Relaxed surfaces of Ti4VSi3 (P-31m)

Miller indices refer to the conventional cell with roughly a = 7.4 Å, c = 5.1 Å. A slab's termination, or an adsorbate's site, needn't be the most stable one. Unless it was free, the lattice is the bulk crystal's, which may come from another functional.

A (0001) slab (24 Si, 32 Ti and 8 V atoms), relaxed in RPBE:
64
Lattice="7.4508 0 0 0 12.9051 0 0 0 24.8488" pbc="T T F"
Ti 3.68 2.2 7.428
Ti 7.406 4.252 7.428
Si 2.982 0.015 8.593
Si 5.959 2.531 8.609
Si 2.233 3.922 8.609
Si 6.707 6.437 8.593
Ti 4.633 8.032 8.744
Si 2.252 9.042 8.708
Si 5.978 10.316 8.708
Ti 0.907 11.326 8.744
Ti 0.94 1.625 8.766
Ti 4.666 4.827 8.766
Ti 1.9 6.494 8.786
Ti 5.626 12.864 8.786
V 0.018 8.575 9.738
V 3.743 10.783 9.738
V 3.714 2.174 9.874
V 7.44 4.278 9.874
Si 1.475 2.555 11.15
Si 5.201 3.897 11.15
Si 0.762 6.456 11.124
Ti 5.571 6.46 11.135
Si 5.227 9.043 11.055
Si 1.502 10.315 11.055
Ti 1.846 12.898 11.135
Si 4.488 12.902 11.124
Ti 6.517 1.608 11.181
Ti 2.792 4.845 11.181
Ti 2.835 8.017 11.172
Ti 6.561 11.341 11.172
Ti 3.728 2.157 12.442
Ti 0.003 4.296 12.442
Ti 7.448 8.61 12.407
Ti 3.723 10.748 12.407
Si 2.963 0.003 13.725
Ti 5.605 0.008 13.714
Ti 0.89 1.565 13.677
Ti 4.615 4.888 13.677
Ti 1.879 6.445 13.714
Si 6.688 6.449 13.725
Ti 4.659 8.06 13.668
Si 2.25 9.008 13.699
Si 5.976 10.35 13.699
Ti 0.934 11.297 13.668
Si 5.949 2.591 13.794
Si 2.223 3.862 13.794
V 0.011 8.627 14.975
V 3.736 10.731 14.975
V 3.708 2.122 15.111
V 7.433 4.33 15.111
Ti 1.825 0.041 16.063
Ti 6.544 1.579 16.105
Si 1.473 2.589 16.14
Si 5.198 3.864 16.14
Ti 2.818 4.874 16.105
Ti 5.551 6.412 16.063
Ti 2.785 8.078 16.083
Ti 6.511 11.28 16.083
Si 5.217 8.983 16.24
Si 1.492 10.374 16.24
Si 0.743 6.468 16.256
Si 4.469 12.89 16.256
Ti 0.045 8.653 17.42
Ti 3.771 10.705 17.42

A (0001) slab with H added as an adsorbate (1 H, 24 Si, 32 Ti and 8 V atoms), relaxed in RPBE with the first 34 atoms held:
65
Lattice="7.4508 0 0 0 12.9051 0 0 0 24.8488" pbc="T T F"
Ti 3.68 2.2 6.178
Ti 7.406 4.252 6.178
Si 2.982 0.015 7.343
Si 6.707 6.437 7.343
Si 5.959 2.531 7.359
Si 2.233 3.922 7.359
Ti 0.94 1.625 7.516
Ti 4.666 4.827 7.516
Ti 1.9 6.494 7.536
Ti 4.633 8.032 7.494
Si 2.252 9.042 7.458
Si 5.978 10.316 7.458
Ti 0.907 11.326 7.494
Ti 5.626 12.864 7.536
V 0.018 8.575 8.488
V 3.743 10.783 8.488
V 3.714 2.174 8.624
V 7.44 4.278 8.624
Si 5.227 9.043 9.805
Si 1.502 10.315 9.805
Ti 6.517 1.608 9.931
Si 1.475 2.555 9.9
Si 5.201 3.897 9.9
Ti 2.792 4.845 9.931
Si 0.762 6.456 9.874
Ti 5.571 6.46 9.885
Ti 2.835 8.017 9.922
Ti 6.561 11.341 9.922
Ti 1.846 12.898 9.885
Si 4.488 12.902 9.874
Ti 3.728 2.157 11.192
Ti 0.003 4.296 11.192
Ti 7.448 8.61 11.157
Ti 3.723 10.748 11.157
Ti 0.888 1.563 12.42
Ti 4.613 4.891 12.428
Ti 4.662 8.061 12.417
Ti 0.937 11.295 12.407
Si 2.963 0.004 12.49
Ti 5.607 0.007 12.454
Si 2.222 3.862 12.549
Ti 1.88 6.444 12.463
Si 6.69 6.449 12.478
Si 2.251 9.007 12.452
Si 5.979 10.352 12.466
Si 5.947 2.592 12.554
V 0.012 8.625 13.719
V 3.74 10.731 13.716
V 3.71 2.129 13.857
V 7.43 4.335 13.859
Ti 1.767 0.036 14.821
Ti 5.543 6.416 14.816
Ti 2.802 8.063 14.831
Ti 6.536 11.337 14.85
Ti 6.563 1.546 14.858
Si 1.487 2.614 14.861
Si 5.206 3.857 14.885
Ti 2.835 4.899 14.852
Si 0.74 6.469 15.002
Si 5.232 9.003 14.978
Si 1.505 10.35 14.962
Si 4.432 12.895 14.975
H 7.445 0.009 15.659
Ti 0.051 8.656 16.168
Ti 3.771 10.706 16.162

A (0001) slab with H added as an adsorbate (1 H, 24 Si, 32 Ti and 8 V atoms), relaxed in RPBE with the first 34 atoms held:
65
Lattice="7.4508 0 0 0 12.9051 0 0 0 24.8488" pbc="T T F"
Ti 3.68 2.2 6.178
Ti 7.406 4.252 6.178
Si 2.982 0.015 7.343
Si 6.707 6.437 7.343
Si 5.959 2.531 7.359
Si 2.233 3.922 7.359
Ti 0.94 1.625 7.516
Ti 4.666 4.827 7.516
Ti 1.9 6.494 7.536
Ti 4.633 8.032 7.494
Si 2.252 9.042 7.458
Si 5.978 10.316 7.458
Ti 0.907 11.326 7.494
Ti 5.626 12.864 7.536
V 0.018 8.575 8.488
V 3.743 10.783 8.488
V 3.714 2.174 8.624
V 7.44 4.278 8.624
Si 5.227 9.043 9.805
Si 1.502 10.315 9.805
Ti 6.517 1.608 9.931
Si 1.475 2.555 9.9
Si 5.201 3.897 9.9
Ti 2.792 4.845 9.931
Si 0.762 6.456 9.874
Ti 5.571 6.46 9.885
Ti 2.835 8.017 9.922
Ti 6.561 11.341 9.922
Ti 1.846 12.898 9.885
Si 4.488 12.902 9.874
Ti 3.728 2.157 11.192
Ti 0.003 4.296 11.192
Ti 7.448 8.61 11.157
Ti 3.723 10.748 11.157
Ti 0.923 11.314 12.328
Ti 0.885 1.568 12.43
Ti 4.617 4.892 12.419
Si 5.977 10.356 12.435
Si 2.956 0.005 12.473
Ti 5.592 0.011 12.49
Si 2.224 3.864 12.538
Ti 1.886 6.447 12.459
Si 6.692 6.453 12.474
Ti 4.669 8.07 12.451
Si 2.252 9.015 12.491
Si 5.943 2.593 12.556
V -0.001 8.627 13.727
V 3.758 10.735 13.733
V 3.698 2.114 13.873
V 7.431 4.345 13.863
Si 1.453 10.441 14.733
Ti 1.809 0.07 14.81
Ti 2.815 4.886 14.837
Ti 5.544 6.419 14.807
Ti 6.494 11.315 14.812
Ti 6.516 1.584 14.877
Si 1.454 2.604 14.892
Si 5.191 3.873 14.882
Si 0.744 6.485 14.989
Ti 2.772 8.125 14.962
Si 5.247 8.999 15.088
Si 4.448 12.872 15.063
Ti 0.259 8.732 16.171
Ti 3.565 10.603 16.173
H 2.333 8.851 16.716

A (0001) slab with OH added as an adsorbate (1 H, 1 O, 24 Si, 32 Ti and 8 V atoms), relaxed in RPBE with the first 34 atoms held:
66
Lattice="7.4508 0 0 0 12.9051 0 0 0 24.8488" pbc="T T F"
Ti 3.68 2.2 6.178
Ti 7.406 4.252 6.178
Si 2.982 0.015 7.343
Si 6.707 6.437 7.343
Si 5.959 2.531 7.359
Si 2.233 3.922 7.359
Ti 0.94 1.625 7.516
Ti 4.666 4.827 7.516
Ti 1.9 6.494 7.536
Ti 4.633 8.032 7.494
Si 2.252 9.042 7.458
Si 5.978 10.316 7.458
Ti 0.907 11.326 7.494
Ti 5.626 12.864 7.536
V 0.018 8.575 8.488
V 3.743 10.783 8.488
V 3.714 2.174 8.624
V 7.44 4.278 8.624
Si 5.227 9.043 9.805
Si 1.502 10.315 9.805
Ti 6.517 1.608 9.931
Si 1.475 2.555 9.9
Si 5.201 3.897 9.9
Ti 2.792 4.845 9.931
Si 0.762 6.456 9.874
Ti 5.571 6.46 9.885
Ti 2.835 8.017 9.922
Ti 6.561 11.341 9.922
Ti 1.846 12.898 9.885
Si 4.488 12.902 9.874
Ti 3.728 2.157 11.192
Ti 0.003 4.296 11.192
Ti 7.448 8.61 11.157
Ti 3.723 10.748 11.157
Ti 0.885 1.563 12.428
Ti 4.612 4.894 12.43
Ti 4.666 8.066 12.429
Ti 0.935 11.298 12.403
Si 2.959 0.004 12.474
Ti 5.598 0.013 12.46
Ti 1.884 6.443 12.476
Si 6.691 6.451 12.504
Si 2.257 9.004 12.489
Si 5.974 10.357 12.453
Si 5.946 2.594 12.558
Si 2.224 3.857 12.551
V 0.011 8.64 13.702
V 3.734 10.745 13.712
V 3.695 2.11 13.848
V 0 4.325 13.849
Ti 1.808 0.033 14.817
Si 5.24 3.789 14.793
Ti 5.494 6.43 14.85
Ti 6.552 11.346 14.818
Ti 6.572 1.522 14.859
Si 1.48 2.594 14.888
Ti 2.825 4.883 14.864
Si 0.659 6.481 14.95
Ti 2.804 8.034 14.919
Si 5.254 9.062 14.943
Si 1.505 10.359 14.945
Si 4.456 12.891 14.998
O 3.721 6.409 16.015
Ti 0.065 8.659 16.152
Ti 3.751 10.704 16.161
H 3.674 6.53 16.976

A (0001) slab with OH added as an adsorbate (1 H, 1 O, 24 Si, 32 Ti and 8 V atoms), relaxed in RPBE with the first 34 atoms held:
66
Lattice="7.4508 0 0 0 12.9051 0 0 0 24.8488" pbc="T T F"
Ti 3.68 2.2 6.178
Ti 7.406 4.252 6.178
Si 2.982 0.015 7.343
Si 6.707 6.437 7.343
Si 5.959 2.531 7.359
Si 2.233 3.922 7.359
Ti 0.94 1.625 7.516
Ti 4.666 4.827 7.516
Ti 1.9 6.494 7.536
Ti 4.633 8.032 7.494
Si 2.252 9.042 7.458
Si 5.978 10.316 7.458
Ti 0.907 11.326 7.494
Ti 5.626 12.864 7.536
V 0.018 8.575 8.488
V 3.743 10.783 8.488
V 3.714 2.174 8.624
V 7.44 4.278 8.624
Si 5.227 9.043 9.805
Si 1.502 10.315 9.805
Ti 6.517 1.608 9.931
Si 1.475 2.555 9.9
Si 5.201 3.897 9.9
Ti 2.792 4.845 9.931
Si 0.762 6.456 9.874
Ti 5.571 6.46 9.885
Ti 2.835 8.017 9.922
Ti 6.561 11.341 9.922
Ti 1.846 12.898 9.885
Si 4.488 12.902 9.874
Ti 3.728 2.157 11.192
Ti 0.003 4.296 11.192
Ti 7.448 8.61 11.157
Ti 3.723 10.748 11.157
Ti 0.925 11.311 12.314
Ti 0.885 1.568 12.434
Ti 4.618 4.889 12.417
Ti 4.667 8.071 12.45
Si 5.977 10.358 12.433
Si 2.955 0.005 12.474
Ti 5.591 0.012 12.498
Si 2.223 3.864 12.544
Ti 1.888 6.45 12.456
Si 6.691 6.453 12.482
Si 2.251 9.016 12.501
Si 5.943 2.592 12.556
V 7.444 8.63 13.717
V 3.763 10.738 13.728
V 3.702 2.108 13.876
V 7.428 4.339 13.866
Si 1.454 10.436 14.674
Ti 1.821 0.065 14.818
Ti 2.813 4.911 14.837
Ti 5.502 6.427 14.806
Ti 6.497 11.313 14.818
Ti 6.51 1.597 14.879
Si 1.458 2.604 14.894
Si 5.184 3.879 14.886
Si 0.721 6.491 14.97
Ti 2.781 8.096 14.984
Si 5.252 9.006 15.087
Si 4.449 12.866 15.081
Ti 0.283 8.752 16.192
Ti 3.534 10.581 16.193
O 2.313 8.927 17.037
H 2.683 8.266 17.652

A (0001) slab with OH added as an adsorbate (1 H, 1 O, 24 Si, 32 Ti and 8 V atoms), relaxed in RPBE with the first 34 atoms held:
66
Lattice="7.4508 0 0 0 12.9051 0 0 0 24.8488" pbc="T T F"
Ti 3.68 2.2 6.178
Ti 7.406 4.252 6.178
Si 2.982 0.015 7.343
Si 6.707 6.437 7.343
Si 5.959 2.531 7.359
Si 2.233 3.922 7.359
Ti 0.94 1.625 7.516
Ti 4.666 4.827 7.516
Ti 1.9 6.494 7.536
Ti 4.633 8.032 7.494
Si 2.252 9.042 7.458
Si 5.978 10.316 7.458
Ti 0.907 11.326 7.494
Ti 5.626 12.864 7.536
V 0.018 8.575 8.488
V 3.743 10.783 8.488
V 3.714 2.174 8.624
V 7.44 4.278 8.624
Si 5.227 9.043 9.805
Si 1.502 10.315 9.805
Ti 6.517 1.608 9.931
Si 1.475 2.555 9.9
Si 5.201 3.897 9.9
Ti 2.792 4.845 9.931
Si 0.762 6.456 9.874
Ti 5.571 6.46 9.885
Ti 2.835 8.017 9.922
Ti 6.561 11.341 9.922
Ti 1.846 12.898 9.885
Si 4.488 12.902 9.874
Ti 3.728 2.157 11.192
Ti 0.003 4.296 11.192
Ti 7.448 8.61 11.157
Ti 3.723 10.748 11.157
Ti 0.887 1.562 12.428
Ti 4.614 4.89 12.428
Ti 4.668 8.062 12.433
Si 2.254 9.004 12.448
Si 5.977 10.352 12.45
Ti 0.936 11.286 12.425
Si 2.96 0.001 12.473
Ti 5.604 0.009 12.467
Si 5.948 2.594 12.545
Si 2.221 3.862 12.541
Ti 1.881 6.447 12.458
Si 6.69 6.451 12.477
V 0.014 8.625 13.682
V 3.735 10.731 13.732
V 3.707 2.122 13.863
V 7.438 4.338 13.87
Ti 1.828 0.031 14.813
Ti 5.571 6.418 14.825
Ti 2.799 8.09 14.831
Ti 6.517 11.293 14.827
Ti 6.534 1.591 14.861
Si 1.469 2.583 14.89
Si 5.193 3.872 14.889
Ti 2.805 4.866 14.853
Si 0.762 6.497 14.99
Si 5.246 8.988 15.009
Si 1.474 10.357 14.998
Si 4.472 12.89 15.01
Ti 3.756 10.703 16.172
Ti 0.071 8.639 16.362
O 0.078 8.463 18.192
H 0.349 8.068 19.029
